Relaxed structures from a DFT study of the aqueous cleavage of the Si-Si bond of Si(OH)3-SiH3 (a cluster model of silicon) by HF; 2 further explicit waters

They can include metastable forms and fragments. Learned potentials proposed many of the starting structures.

The reactants' complex (1 F, 11 H, 5 O and 2 Si atoms, singlet), relaxed in B3LYP-D4 in a continuum of water:
19
pbc="F F F"
O 0.984 -0.351 -1.468
Si 0.826 1.172 -0.827
O 1.88 2.222 -1.536
O -0.617 1.847 -1.206
Si 1.172 0.919 1.476
F -2.812 0.489 -0.476
O -2.238 -1.378 0.906
O -0.127 -2.552 -0.198
H 0.905 -0.471 -2.429
H 2.83 2.041 -1.469
H -1.439 1.37 -0.948
H 1.197 2.259 2.119
H 0.08 0.119 2.087
H 2.468 0.24 1.74
H -2.56 -0.322 0.131
H -1.43 -1.838 0.528
H -1.967 -1.054 1.78
H 0.51 -2.893 0.449
H 0.339 -1.818 -0.658

The products' complex (1 F, 11 H, 5 O and 2 Si atoms, singlet), relaxed in B3LYP-D4 in a continuum of water:
19
pbc="F F F"
O -0.26 -0.93 -1.295
Si -0.403 -2.042 -0.129
O -0.665 -1.434 1.344
O 0.869 -3.059 -0.139
Si 2.337 0.953 0.056
F -1.622 -3.031 -0.507
O -1.822 0.943 1.574
O -1.493 1.469 -1.13
H -2.292 1.586 -1.669
H -1.098 -0.538 1.461
H 1.746 -2.701 0.07
H 1.101 1.404 0.737
H 3.497 1.706 0.597
H 2.229 1.202 -1.401
H -1.286 1.551 2.106
H -1.741 1.271 0.65
H 2.546 -0.495 0.303
H -0.734 -0.061 -1.254
H -0.909 2.205 -1.374

An intermediate (1 F, 11 H, 5 O and 2 Si atoms, singlet), relaxed in B3LYP-D4 in a continuum of water:
19
pbc="F F F"
O -0.283 0.762 -1.177
Si 0.228 1.205 0.446
O 1.564 0.119 0.376
O 0.544 2.786 -0.039
Si -1.793 0.47 1.401
F 0.729 1.616 2.1
O -0.745 -1.746 -1.823
O 1.396 -2.169 -0.635
H 0.296 1.09 -1.884
H 1.525 -1.212 -0.213
H 0.887 3.341 0.676
H -2.496 1.595 2.084
H -2.774 -0.128 0.449
H -1.542 -0.56 2.452
H 2.094 0.114 1.189
H -1.518 -2.094 -1.351
H -0.704 -0.763 -1.608
H 0.478 -2.105 -1.17
H 2.115 -2.32 -1.274

An intermediate (1 F, 11 H, 5 O and 2 Si atoms, singlet), relaxed in B3LYP-D4 in a continuum of water:
19
pbc="F F F"
O -0.284 0.827 -1.28
Si 0.291 1.255 0.558
O 1.622 0.266 0.282
O 0.373 2.812 -0.034
Si -1.698 0.326 1.382
F 0.793 1.689 2.137
O -0.739 -1.653 -1.877
O 1.336 -2.428 -0.326
H 0.27 1.198 -1.988
H 1.524 -1.484 -0.111
H 0.672 3.461 0.619
H -2.488 1.392 2.058
H -2.569 -0.302 0.353
H -1.38 -0.708 2.404
H 2.254 0.27 1.018
H -1.578 -1.958 -1.497
H -0.479 -0.142 -1.528
H -0.027 -2.088 -1.338
H 2.106 -2.732 -0.831
